Relaxed surfaces of IrLa2I2 (R-3m)

Miller indices refer to the conventional cell with roughly a = 4.2 Å, c = 34.5 Å. A slab's termination, or an adsorbate's site, needn't be the most stable one. Unless it was free, the lattice is the bulk crystal's, which may come from another functional.

A (0001) slab (2 I, 1 Ir and 2 La atoms, net moment 0.7 μB), relaxed in r2SCAN:
5
Lattice="4.2751 0 0 -2.1376 3.7024 0 0 0 23.3475" pbc="T T F"
I 0 0 7.814
La 0 2.468 10.069
Ir 0 0 11.674
La 2.138 1.234 13.278
I 0 0 15.533

A (0001) slab with H added as an adsorbate (1 H, 6 I, 3 Ir and 6 La atoms, net moment 1.6 μB), relaxed in r2SCAN with the first 9 atoms held:
16
Lattice="0 7.4047 0 -6.4127 3.7024 0 0 0 23.3475" pbc="T T F"
I 0 0 6.564
I -2.138 3.702 6.564
I -4.275 7.405 6.564
La -4.275 2.468 8.819
La 0 2.468 8.819
La -2.138 6.171 8.819
Ir 0 0 10.424
Ir -2.138 3.702 10.424
Ir -4.275 7.405 10.424
H -4.275 2.468 11.356
La -2.18 1.259 12.048
La -4.275 4.887 12.048
La -6.37 8.664 12.048
I -0.023 0.013 14.293
I -2.115 3.716 14.293
I -4.275 7.378 14.293

A (0001) slab with CO added as an adsorbate (1 C, 6 I, 3 Ir, 6 La and 1 O atoms, net moment 2.4 μB), relaxed in r2SCAN with the first 9 atoms held:
17
Lattice="0 7.4047 0 -6.4127 3.7024 0 0 0 23.3475" pbc="T T F"
I 0 0 6.564
I -2.138 3.702 6.564
I -4.275 7.405 6.564
La -4.275 2.468 8.819
La 0 2.468 8.819
La -2.138 6.171 8.819
Ir 0 0 10.424
Ir -2.138 3.702 10.424
Ir -4.275 7.405 10.424
La -4.275 4.938 12.028
La -6.412 8.639 12.027
La -2.139 8.638 12.027
I -0.001 0.001 14.28
I -2.136 3.703 14.28
I -4.275 7.406 14.28
C -4.251 3.089 17.676
O -4.272 4.193 17.899
